Relaxed surfaces of Cu4SnIn2 (Cmcm)

Miller indices refer to the conventional cell with roughly a = 12.6 Å, b = 7.3 Å, c = 5.2 Å. A slab's termination, or an adsorbate's site, needn't be the most stable one. Unless it was free, the lattice is the bulk crystal's, which may come from another functional.

A (111) slab (48 Cu, 24 In and 12 Sn atoms), relaxed in r2SCAN with the first 30 atoms held:
84
Lattice="8.9072 0 0 -3.0309 13.3301 0 0 0 26.3495" pbc="T T F"
Cu 5.969 5.329 11.173
Cu 0 11.994 11.173
Cu 3.377 5.246 11.422
Cu -2.593 11.911 11.422
In 1.388 1.023 11.519
In 4.326 7.688 11.519
Cu 7.485 0.494 11.784
Cu 1.515 7.159 11.784
In 4.674 0.758 12.314
In -1.295 7.423 12.314
Cu 3.031 2.831 12.564
Cu 5.969 9.496 12.564
Sn 1.163 4.742 12.93
Sn 4.101 11.407 12.93
Cu 7.485 4.661 13.175
Cu 1.515 11.326 13.175
Sn 4.899 4.579 13.419
Sn -1.07 11.244 13.419
Cu 3.031 6.491 13.786
Cu -2.938 13.156 13.786
In 7.357 1.899 14.036
In 1.388 8.564 14.036
Cu 4.546 2.163 14.565
Cu -1.423 8.828 14.565
In 1.736 1.634 14.831
In 4.674 8.299 14.831
Cu 2.685 4.076 14.927
Cu 5.623 10.741 14.927
Cu 0.093 3.993 15.176
Cu 3.031 10.658 15.176
In 1.264 8.615 7.736
Sn 5.346 11.318 7.672
In 7.464 1.812 7.853
Cu -0.375 6.477 8.208
Cu 2.962 12.946 8.202
Sn 6.525 4.86 8.307
In 4.481 8.456 8.395
Sn 0.645 11.694 8.354
In 1.527 1.801 8.454
Cu 2.949 10.54 8.638
Cu 0.036 3.948 8.66
Sn 1.916 5.794 9.141
Cu -1.602 12.582 9.207
Cu 4.454 6.011 9.287
Cu 4.891 12.906 9.646
Cu 3.616 0.648 9.663
Cu 6.585 7.272 9.66
In 4.273 3.259 9.846
In -1.681 9.921 9.821
Cu 5.969 1.261 9.988
Cu 0.024 7.957 10.044
Cu 4.549 10.334 10.536
Cu 1.555 3.542 10.607
Cu -0.391 5.521 10.706
Cu 2.582 12.2 10.662
In 7.671 3.023 10.967
In 1.757 9.699 10.971
In 7.243 6.288 15.378
In 1.329 12.964 15.383
Cu 0.484 10.465 15.644
Cu 6.418 3.787 15.687
Cu -1.462 12.445 15.743
Cu 4.451 5.653 15.814
Cu 0.069 8.03 16.306
Cu 6.062 1.396 16.362
In 1.774 6.066 16.528
In 4.727 12.728 16.504
Cu 8.414 2.009 16.687
Cu 4.109 3.08 16.703
Cu 2.415 8.715 16.69
Cu 1.695 3.405 17.142
Cu 4.546 9.976 17.062
Sn -1.823 10.192 17.209
Cu 6.051 5.447 17.712
Cu 0.056 12.039 17.69
In 1.596 0.856 17.895
Sn -0.552 4.293 17.996
In 4.519 7.531 17.955
Sn 2.475 11.127 18.043
Cu 6.038 3.041 18.148
Cu 0.468 9.51 18.142
In 4.567 0.845 18.496
In -1.171 7.372 18.613
Sn 3.654 4.669 18.677

A (111) slab (24 Cu, 12 In and 6 Sn atoms), relaxed in r2SCAN with the first 16 atoms held:
42
Lattice="7.284 0 0 -3.593 8.1504 0 0 0 25.983" pbc="T T F"
Cu 3.471 4.944 10.807
Sn 2.475 2.463 11.173
Cu 3.593 0.13 11.417
Sn 1.118 5.948 11.662
Cu 0.122 3.467 12.028
In 6.172 1.128 12.278
Cu 3.471 6.6 12.808
In 5.089 4.242 13.074
Cu 2.471 4.125 13.17
Cu 3.593 1.787 13.419
Cu 1.122 7.598 13.668
In -1.496 7.482 13.765
Cu 0.122 5.124 14.03
In 1.014 2.446 14.56
Cu 7.064 0.106 14.81
Sn 2.475 5.776 15.176
Sn -1.732 6.68 7.352
Sn 1.109 2.543 7.459
Cu 0.1 4.945 7.65
Cu 0.116 0.182 8.241
In 2.575 6.022 8.361
Cu 3.364 3.257 8.822
Cu 2.44 0.821 8.998
In 5.027 1.019 9.001
Cu 0.031 6.747 9.385
In -1.536 4.13 9.672
Cu 1.15 4.229 9.692
Cu 0.105 1.891 10.023
In -2.488 7.304 10.62
Cu 3.593 3.429 15.379
Sn 4.8 1.145 15.66
Cu 0.102 6.809 15.958
In -1.249 4.551 16.234
Cu -0.17 1.659 16.852
In -2.184 7.548 17.248
Cu 2.516 7.485 17.184
Cu 3.594 5.03 17.425
Cu 4.819 2.755 17.686
In 2.214 2.549 17.802
Cu 3.841 0.288 17.894
Cu -0.167 3.524 18.362
In 1.076 5.791 18.487

A (110) slab (16 Cu, 8 In and 4 Sn atoms), relaxed in r2SCAN:
28
Lattice="5.1959 0 0 0 7.284 0 0 0 24.9826" pbc="T T F"
Sn 3.897 4.759 7.127
Cu 1.299 4.746 7.414
Cu 0.059 6.982 7.443
Cu 2.538 6.982 7.443
In 1.299 2.065 7.469
In 3.897 1.106 9.179
Cu 2.651 3.695 9.304
Cu 5.143 3.695 9.304
In 1.299 6.093 9.735
Sn 1.299 2.559 11.225
Cu 3.897 2.564 11.373
In 3.897 5.18 11.435
Cu 2.612 0.224 11.565
Cu 5.182 0.224 11.565
Cu 0.014 3.565 13.417
Cu 2.584 3.565 13.417
In 1.299 5.893 13.547
Cu 1.299 1.225 13.61
Sn 3.897 1.23 13.758
In 3.897 4.98 15.248
Cu 0.053 0.094 15.679
Cu 2.545 0.094 15.679
In 1.299 2.683 15.804
In 3.897 1.724 17.514
Cu 2.657 4.091 17.54
Cu 5.136 4.091 17.54
Cu 3.897 6.327 17.568
Sn 1.299 6.314 17.855

A (010) slab (24 Cu, 12 In and 6 Sn atoms), relaxed in r2SCAN:
42
Lattice="5.1959 0 0 0 12.6444 0 0 0 24.3091" pbc="T T F"
Sn 1.299 0 7.063
Cu 3.897 0 7.32
In 1.299 4.113 7.885
In 1.299 8.532 7.885
Cu 2.656 6.322 8.536
Cu 5.138 6.322 8.536
Cu 0.017 1.876 8.575
Cu 2.581 1.876 8.575
Cu 0.017 10.768 8.575
Cu 2.581 10.768 8.575
In 3.897 4 9.536
In 3.897 8.645 9.536
Cu 1.299 0 9.931
Sn 3.897 0 9.934
Sn 1.299 6.322 10.77
Cu 3.897 6.322 10.854
In 1.299 2.35 11.081
In 1.299 10.294 11.081
Cu 0 0 12.155
Cu 2.598 0 12.155
Cu 0 4.395 12.155
Cu 2.598 4.395 12.155
Cu 0 8.25 12.155
Cu 2.598 8.25 12.155
In 3.897 2.35 13.228
In 3.897 10.294 13.228
Cu 1.299 6.322 13.455
Sn 3.897 6.322 13.539
Sn 1.299 0 14.375
Cu 3.897 0 14.378
In 1.299 4 14.773
In 1.299 8.645 14.773
Cu 2.615 1.876 15.734
Cu 5.179 1.876 15.734
Cu 2.615 10.768 15.734
Cu 5.179 10.768 15.734
Cu 0.058 6.322 15.773
Cu 2.54 6.322 15.773
In 3.897 4.113 16.424
In 3.897 8.532 16.424
Cu 1.299 0 16.989
Sn 3.897 0 17.246

A (310) slab (24 Cu, 12 In and 6 Sn atoms), relaxed in r2SCAN:
42
Lattice="5.1959 0 0 0 12.5595 0 0 0 24.5825" pbc="T T F"
In 3.897 10.343 7.082
Sn 3.897 1.993 7.446
Cu 1.299 1.974 7.707
In 3.897 6.218 7.951
Cu 0.027 3.985 8.565
Cu 2.571 3.985 8.565
Cu 2.624 0.113 8.777
Cu 5.17 0.113 8.777
Cu 2.607 8.398 8.778
Cu 5.187 8.398 8.778
Sn 1.299 10.556 9.468
In 1.299 6.059 9.665
Cu 3.897 10.662 9.799
In 1.299 2.118 10.287
In 3.897 4.129 10.862
Cu 1.299 8.277 11.134
Sn 3.897 8.308 11.132
In 3.897 0.305 11.272
Cu 0.042 10.469 11.984
Cu 2.556 10.469 11.984
Cu 0 6.365 12.291
Cu 2.598 6.365 12.291
Cu 2.64 2.261 12.599
Cu 5.154 2.261 12.599
In 1.299 12.425 13.311
Cu 3.897 4.453 13.449
Sn 1.299 4.422 13.451
In 1.299 8.601 13.721
In 3.897 10.612 14.296
Cu 1.299 2.068 14.783
In 3.897 6.671 14.918
Sn 3.897 2.174 15.115
Cu 0.026 0.058 15.806
Cu 2.572 0.058 15.806
Cu 0.009 4.332 15.805
Cu 2.589 4.332 15.805
Cu 2.625 8.745 16.017
Cu 5.169 8.745 16.017
In 1.299 6.512 16.632
Cu 3.897 10.756 16.876
Sn 1.299 10.737 17.136
In 1.299 2.387 17.501
